Relaxed structures from a DFT study of rutile TiO2 with 2 Al for Ti and 1 O vacancy in 8 formula units; lowest arrangement found, (101) film strained 50% of the way to the lattice of SnO2

They can include metastable forms, forms that only their symmetry keeps from distorting, and reference structures, such as a clean host or a free molecule. Many lattices were held, and may come from another functional. Learned potentials proposed many of the starting structures, and made any amorphous part.

A crystal, started in the rutile structure (2 Al, 15 O and 6 Ti atoms), relaxed in PBEsol while clamped as a (101) film:
23
Lattice="4.7149 4.7534 -0.1185 4.5596 -4.5641 -0.1511 -4.6157 -0.1501 -5.723" pbc="T T T"
O -3.163 1.234 -5.749
Al 2.269 2.164 -4.793
O 3.741 0.884 -4.664
Al 2.323 -2.383 -4.49
O 0.96 -0.953 -4.464
O 1.032 3.635 -4.537
O -0.839 0.792 -4.424
O 3.247 -1.437 -3.165
Ti 4.545 -0.119 -3.178
O 1.391 -3.29 -3.131
Ti 0.385 0.246 -3.075
O 1.676 1.569 -3.147
O 3.755 -3.739 -1.778
Ti 2.16 -2.505 -1.714
O 0.905 -0.932 -1.658
O 5.54 -0.919 -1.717
O 3.728 0.903 -1.694
Ti 2.264 2.19 -1.345
O 6.058 1.447 -0.394
Ti 4.479 -0.13 -0.184
O 3.276 3.211 -0.151
Ti 4.62 4.597 -0.207
O 3.193 -1.436 -0.125

A crystal, started in the rutile structure (2 Al, 15 O and 6 Ti atoms), relaxed in r2SCAN+rVV10 while clamped as a (101) film:
23
Lattice="4.6853 4.7238 -0.106 4.5466 -4.5573 -0.1409 -4.5897 -0.1337 -5.75" pbc="T T T"
O -3.147 1.243 -5.774
Al 2.265 2.154 -4.798
O 3.726 0.885 -4.661
Al 2.316 -2.379 -4.496
O 0.955 -0.96 -4.474
O 1.035 3.622 -4.544
O -0.844 0.791 -4.436
O 3.233 -1.441 -3.168
Ti 4.538 -0.115 -3.184
O 1.665 1.56 -3.157
O 1.389 -3.282 -3.138
Ti 0.374 0.241 -3.088
O 3.737 -3.739 -1.769
Ti 2.158 -2.497 -1.713
O 0.896 -0.935 -1.66
O 5.525 -0.923 -1.711
O 3.713 0.9 -1.689
Ti 2.258 2.182 -1.347
O 6.025 1.427 -0.366
Ti 4.471 -0.134 -0.179
Ti 4.599 4.57 -0.194
O 3.18 -1.442 -0.127
O 3.256 3.19 -0.125

A crystal, started in the rutile structure (2 Al, 15 O and 6 Ti atoms), relaxed in LDA while clamped as a (101) film:
23
Lattice="4.6544 4.6958 -0.1213 4.5182 -4.5328 -0.1507 -4.5496 -0.1275 -5.6825" pbc="T T T"
O -3.128 1.229 -5.706
Al 2.258 2.146 -4.761
O 3.707 0.878 -4.632
Al 2.309 -2.364 -4.457
O 1.034 3.606 -4.502
O 0.963 -0.946 -4.432
O -0.828 0.793 -4.397
Ti 4.523 -0.107 -3.167
O 1.377 -3.269 -3.107
O 3.22 -1.43 -3.134
Ti 0.381 0.243 -3.058
O 1.661 1.556 -3.127
O 3.718 -3.714 -1.768
Ti 2.156 -2.473 -1.699
O 5.49 -0.921 -1.704
O 3.689 0.894 -1.687
O 0.896 -0.929 -1.643
Ti 2.239 2.162 -1.338
O 5.979 1.409 -0.393
Ti 4.45 -0.127 -0.197
Ti 4.571 4.547 -0.215
O 3.16 -1.435 -0.145
O 3.236 3.17 -0.141
